Relaxed crystal structures

CuZnP2O7 (C2), relaxed in r2SCAN:
{"group": "C2", "cell": {"a": 6.717, "b": 8.197, "c": 4.541, "beta": 107.5}, "sites": [["Cu", "2a", 0, 0, 0], ["Zn", "2a", 0, 0.6211, 0], ["P", "4c", 0.2077, 0.3075, 0.4075], ["O", "2b", 0, 0.2934, 0.5], ["O", "4c", 0.1182, 0.8123, 0.2824], ["O", "4c", 0.2175, 0.1541, 0.2217], ["O", "4c", 0.2069, 0.4617, 0.2271]]}

Mn2ZnP2 (P42/nmc), relaxed in r2SCAN:
{"group": "P4_2/nmc", "origin": 1, "cell": {"a": 3.993, "c": 11.257}, "sites": [["Zn", "2a", 0, 0, 0], ["Mn", "4c", 0, 0, 0.2557], ["P", "4d", 0, 0.5, 0.1262]]}

BaMnZnP2 (P4/nmm), relaxed in r2SCAN:
{"group": "P4/nmm", "origin": 2, "cell": {"a": 4.019, "c": 13.185}, "sites": [["Mn", "2a", 0.75, 0.25, 0], ["Zn", "2b", 0.75, 0.25, 0.5], ["Ba", "2c", 0.25, 0.25, 0.2498], ["P", "2c", 0.25, 0.25, 0.8958], ["P", "2c", 0.25, 0.25, 0.6088]]}

Mn2ZnP2 (P-4m2), relaxed in r2SCAN:
{"group": "P-4m2", "cell": {"a": 3.951, "c": 5.774}, "sites": [["Mn", "1a", 0, 0, 0], ["Mn", "1d", 0, 0, 0.5], ["Zn", "1b", 0.5, 0.5, 0], ["P", "2g", 0, 0.5, 0.2491]]}

BaMnZnP2 (I-4m2), relaxed in r2SCAN:
{"group": "I-4m2", "cell": {"a": 4.018, "c": 13.213}, "sites": [["Ba", "2a", 0, 0, 0], ["Mn", "2c", 0, 0.5, 0.25], ["Zn", "2d", 0, 0.5, 0.75], ["P", "4e", 0, 0, 0.3566]]}

RbFeZnP2 (I-4m2), relaxed in r2SCAN:
{"group": "I-4m2", "cell": {"a": 3.945, "c": 14.099}, "sites": [["Rb", "2a", 0, 0, 0], ["Fe", "2c", 0, 0.5, 0.25], ["Zn", "2d", 0, 0.5, 0.75], ["P", "4e", 0, 0, 0.3444]]}

RbFeZnP2 (Cccm), relaxed in r2SCAN:
{"group": "Cccm", "cell": {"a": 14.106, "b": 5.543, "c": 5.587}, "sites": [["Fe", "4a", 0, 0, 0.25], ["Zn", "4b", 0, 0.5, 0.25], ["Rb", "4f", 0.25, 0.75, 0], ["P", "8l", 0.0939, 0.2297, 0]]}

LiFeZnP2 (Pccm), relaxed in r2SCAN:
{"group": "Pccm", "cell": {"a": 5.357, "b": 5.888, "c": 5.614}, "sites": [["Fe", "2e", 0, 0, 0.25], ["Zn", "2f", 0.5, 0, 0.25], ["Li", "2h", 0.5, 0.5, 0.25], ["P", "4q", 0.2269, 0.2311, 0]]}

LiFeZnP2 (P-4m2), relaxed in r2SCAN:
{"group": "P-4m2", "cell": {"a": 3.888, "c": 5.487}, "sites": [["Li", "1a", 0, 0, 0], ["Fe", "1d", 0, 0, 0.5], ["Zn", "1b", 0.5, 0.5, 0], ["P", "2g", 0, 0.5, 0.2685]]}

KFeZnP2 (Cccm), relaxed in r2SCAN:
{"group": "Cccm", "cell": {"a": 13.543, "b": 5.506, "c": 5.553}, "sites": [["Fe", "4a", 0, 0, 0.25], ["Zn", "4b", 0, 0.5, 0.25], ["K", "4f", 0.25, 0.75, 0], ["P", "8l", 0.0986, 0.2293, 0]]}

RbCoZnP2 (I-4m2), relaxed in r2SCAN:
{"group": "I-4m2", "cell": {"a": 3.931, "c": 13.734}, "sites": [["Rb", "2a", 0, 0, 0], ["Co", "2c", 0, 0.5, 0.25], ["Zn", "2d", 0, 0.5, 0.75], ["P", "4e", 0, 0, 0.3421]]}

CsFeZnP2 (I-4m2), relaxed in r2SCAN:
{"group": "I-4m2", "cell": {"a": 3.973, "c": 14.794}, "sites": [["Cs", "2a", 0, 0, 0], ["Fe", "2c", 0, 0.5, 0.25], ["Zn", "2d", 0, 0.5, 0.75], ["P", "4e", 0, 0, 0.339]]}
